Relaxed structures: Cmce P(010) on P-3m1 Rb2PtC2(10-10)

6 cells of P(010) on 3 of Rb2PtC2(10-10), with [10-1] along [1-210]; the film is strained by −1.1% and −4.7% in the plane and +1.0% along its normal. The learned potential PET-MAD placed the film on the substrate, for up to three pairs of terminations. DFT then relaxed up to 6 Å on each side of the interface, with the rest of the substrate held and the rest of the film rigid, and the same atoms of each slab alone.

The interface (C30P120Pt15Rb30), relaxed in r2SCAN+rVV10:
195
Lattice="0 5.3518 0 -15.5716 0 0 0 0 61.44" pbc="T T F"
Rb -13.937 2.676 6.612
Rb -8.747 2.676 6.612
Rb -3.556 2.676 6.612
C -12.558 5.347 8.033
Pt -10.598 5.344 8.014
C -7.368 5.347 8.033
Pt -5.407 5.344 8.014
C -2.177 5.347 8.033
Pt -0.216 5.344 8.014
C -13.824 5.347 8.051
C -8.633 5.347 8.051
C -3.443 5.347 8.051
Rb -11.834 2.674 9.612
Rb -6.643 2.674 9.612
Rb -1.453 2.674 9.612
Rb -14.159 0.001 11.091
Rb -8.969 0.001 11.091
Rb -3.778 0.001 11.091
C -13.611 2.676 12.633
C -12.341 2.676 12.633
Pt -10.381 2.676 12.633
C -8.421 2.676 12.633
C -7.151 2.676 12.633
Pt -5.191 2.676 12.633
C -3.23 2.676 12.633
C -1.96 2.676 12.633
Pt 0 2.676 12.633
Rb -11.848 0 14.177
Rb -6.658 0 14.177
Rb -1.467 0 14.177
Rb -14.104 2.676 15.722
Rb -8.914 2.676 15.722
Rb -3.723 2.676 15.722
C -13.611 0 17.267
C -12.341 0 17.267
Pt -10.381 0 17.267
C -8.421 0 17.267
C -7.151 0 17.267
Pt -5.191 0 17.267
C -3.23 0 17.267
C -1.96 0 17.267
Pt 0 0 17.267
Rb -11.848 2.676 18.812
Rb -6.658 2.676 18.812
Rb -1.467 2.676 18.812
Rb -14.104 0 20.357
Rb -8.914 0 20.357
Rb -3.723 0 20.357
C -13.611 2.676 21.902
C -12.341 2.676 21.902
Pt -10.381 2.676 21.902
C -8.421 2.676 21.902
C -7.151 2.676 21.902
Pt -5.191 2.676 21.902
C -3.23 2.676 21.902
C -1.96 2.676 21.902
Pt 0 2.676 21.902
Rb -6.658 0.012 23.433
Rb -1.448 5.348 23.448
Rb -11.857 5.344 23.454
Rb -14.098 2.602 25.023
Rb -8.934 2.732 24.985
Rb -3.71 2.698 24.974
Pt -10.319 0.043 26.527
C -8.358 0.096 26.519
C -7.087 0.129 26.488
Pt -5.125 0.079 26.496
Pt -15.51 5.236 26.532
C -1.899 5.244 26.51
C -12.28 5.337 26.535
C -3.167 5.328 26.519
C -13.55 5.285 26.555
Rb -1.655 2.481 28.147
Rb -6.735 2.854 28.059
Rb -11.875 2.693 28.188
P -12.965 0.116 31.228
P -5.178 0.118 31.212
P -10.822 0.473 31.215
P -3.035 0.475 31.205
P -10.36 3.717 31.229
P -8.217 4.021 31.233
P -0.424 4.049 31.248
P -15.562 1.932 31.252
P -7.779 1.906 31.275
P -13.422 2.225 31.25
P -5.633 2.224 31.268
P -2.569 3.725 31.26
P -10.381 1.024 33.38
P -2.588 1.032 33.37
P -8.231 1.344 33.419
P -0.441 1.363 33.402
P -12.961 2.805 33.4
P -5.173 2.805 33.411
P -10.815 3.143 33.387
P -3.027 3.149 33.409
P -15.552 4.602 33.403
P -7.77 4.583 33.388
P -13.402 4.921 33.393
P -5.622 4.919 33.377
P -14.231 1.071 36.627
P -6.445 1.071 36.627
P -12.083 1.401 36.618
P -4.297 1.401 36.618
P -9.04 2.854 36.627
P -1.255 2.854 36.627
P -14.678 3.185 36.618
P -6.893 3.185 36.618
P -11.636 4.638 36.627
P -3.85 4.638 36.627
P -9.488 4.969 36.618
P -1.702 4.969 36.618
P -9.038 0.18 38.757
P -1.252 0.18 38.757
P -14.677 0.51 38.768
P -6.891 0.51 38.768
P -11.634 1.963 38.757
P -3.848 1.963 38.757
P -9.486 2.294 38.768
P -1.7 2.294 38.768
P -14.229 3.747 38.757
P -6.443 3.747 38.757
P -12.081 4.078 38.768
P -4.295 4.078 38.768
P -12.933 0.179 42.009
P -5.147 0.179 42.009
P -10.785 0.509 42.001
P -3 0.509 42.001
P -15.529 1.962 42.009
P -7.743 1.962 42.009
P -13.381 2.293 42.001
P -5.595 2.293 42.001
P -10.338 3.746 42.009
P -2.552 3.746 42.009
P -8.19 4.077 42.001
P -0.404 4.077 42.001
P -10.336 1.071 44.139
P -2.55 1.071 44.139
P -12.931 2.855 44.139
P -5.145 2.855 44.139
P -15.526 4.639 44.139
P -7.741 4.639 44.139
P -8.188 1.402 44.151
P -0.403 1.402 44.151
P -10.784 3.186 44.151
P -2.998 3.186 44.151
P -13.379 4.97 44.151
P -5.593 4.97 44.151
P -14.231 1.071 47.392
P -6.445 1.071 47.392
P -12.083 1.401 47.383
P -4.297 1.401 47.383
P -9.04 2.854 47.392
P -1.255 2.854 47.392
P -14.678 3.185 47.383
P -6.893 3.185 47.383
P -11.636 4.638 47.392
P -3.85 4.638 47.392
P -9.488 4.969 47.383
P -1.702 4.969 47.383
P -9.038 0.18 49.522
P -1.252 0.18 49.522
P -14.677 0.51 49.533
P -6.891 0.51 49.533
P -11.634 1.963 49.522
P -3.848 1.963 49.522
P -9.486 2.294 49.533
P -1.7 2.294 49.533
P -14.229 3.747 49.522
P -6.443 3.747 49.522
P -12.081 4.078 49.533
P -4.295 4.078 49.533
P -12.918 0.211 52.74
P -5.132 0.211 52.74
P -10.771 0.538 52.735
P -2.985 0.538 52.735
P -15.513 1.995 52.74
P -7.727 1.995 52.74
P -13.366 2.322 52.735
P -5.581 2.322 52.735
P -10.323 3.779 52.74
P -2.537 3.779 52.74
P -8.176 4.106 52.735
P -0.39 4.106 52.735
P -10.319 1.104 54.854
P -2.533 1.104 54.854
P -8.177 1.428 54.862
P -0.391 1.428 54.862
P -12.915 2.888 54.854
P -5.129 2.888 54.854
P -10.772 3.212 54.862
P -2.986 3.212 54.862
P -15.51 4.672 54.854
P -7.724 4.672 54.854
P -13.367 4.996 54.862
P -5.582 4.996 54.862

The strained slab of Cmce P(010) alone (P120), relaxed in r2SCAN+rVV10:
120
Lattice="0 5.3518 0 -15.5716 0 0 0 0 38.4" pbc="T T F"
P -12.845 0.305 7.402
P -5.06 0.304 7.401
P -10.702 0.629 7.402
P -2.917 0.63 7.401
P -15.441 2.087 7.401
P -7.655 2.086 7.402
P -13.298 2.414 7.402
P -5.513 2.413 7.401
P -10.249 3.871 7.403
P -2.463 3.871 7.402
P -8.106 4.197 7.402
P -0.32 4.198 7.402
P -10.255 1.192 9.541
P -2.469 1.192 9.54
P -8.105 1.522 9.541
P -0.32 1.526 9.541
P -12.849 2.976 9.54
P -5.063 2.974 9.54
P -10.7 3.308 9.542
P -2.914 3.309 9.542
P -15.443 4.761 9.541
P -7.658 4.758 9.541
P -13.294 5.094 9.541
P -5.51 5.092 9.54
P -14.181 1.13 12.759
P -6.395 1.13 12.759
P -12.033 1.46 12.751
P -4.247 1.46 12.751
P -8.99 2.914 12.759
P -1.204 2.914 12.759
P -14.628 3.244 12.751
P -6.842 3.244 12.751
P -11.585 4.698 12.759
P -3.8 4.698 12.759
P -9.438 5.028 12.751
P -1.652 5.028 12.751
P -8.988 0.239 14.889
P -1.202 0.239 14.889
P -14.626 0.569 14.9
P -6.84 0.569 14.9
P -11.583 2.023 14.889
P -3.797 2.023 14.889
P -9.436 2.353 14.9
P -1.65 2.353 14.9
P -14.179 3.807 14.889
P -6.393 3.807 14.889
P -12.031 4.137 14.9
P -4.245 4.137 14.9
P -12.883 0.238 18.141
P -5.097 0.238 18.141
P -10.735 0.568 18.133
P -2.949 0.568 18.133
P -15.478 2.022 18.141
P -7.692 2.022 18.141
P -13.33 2.352 18.133
P -5.545 2.352 18.133
P -10.288 3.806 18.141
P -2.502 3.806 18.141
P -8.14 4.136 18.133
P -0.354 4.136 18.133
P -10.286 1.131 20.272
P -2.5 1.131 20.272
P -8.138 1.461 20.283
P -0.352 1.461 20.283
P -12.881 2.915 20.272
P -5.095 2.915 20.272
P -10.733 3.245 20.283
P -2.947 3.245 20.283
P -15.476 4.699 20.272
P -7.69 4.699 20.272
P -13.329 5.029 20.283
P -5.543 5.029 20.283
P -14.181 1.13 23.524
P -6.395 1.13 23.524
P -12.033 1.46 23.516
P -4.247 1.46 23.516
P -8.99 2.914 23.524
P -1.204 2.914 23.524
P -14.628 3.244 23.516
P -6.842 3.244 23.516
P -11.585 4.698 23.524
P -3.8 4.698 23.524
P -9.438 5.028 23.516
P -1.652 5.028 23.516
P -8.988 0.239 25.654
P -1.202 0.239 25.654
P -14.626 0.569 25.665
P -6.84 0.569 25.665
P -11.583 2.023 25.654
P -3.797 2.023 25.654
P -9.436 2.353 25.665
P -1.65 2.353 25.665
P -14.179 3.807 25.654
P -6.393 3.807 25.654
P -12.031 4.137 25.665
P -4.245 4.137 25.665
P -12.868 0.27 28.872
P -5.082 0.27 28.872
P -10.721 0.598 28.867
P -2.935 0.598 28.867
P -15.463 2.054 28.872
P -7.677 2.054 28.872
P -13.316 2.382 28.867
P -5.53 2.382 28.867
P -10.272 3.838 28.872
P -2.487 3.838 28.872
P -8.126 4.166 28.867
P -0.34 4.166 28.867
P -10.269 1.164 30.986
P -2.483 1.164 30.986
P -8.126 1.487 30.995
P -0.341 1.487 30.995
P -12.864 2.948 30.986
P -5.078 2.948 30.986
P -10.722 3.271 30.995
P -2.936 3.271 30.995
P -15.46 4.732 30.986
P -7.674 4.732 30.986
P -13.317 5.055 30.995
P -5.531 5.055 30.995
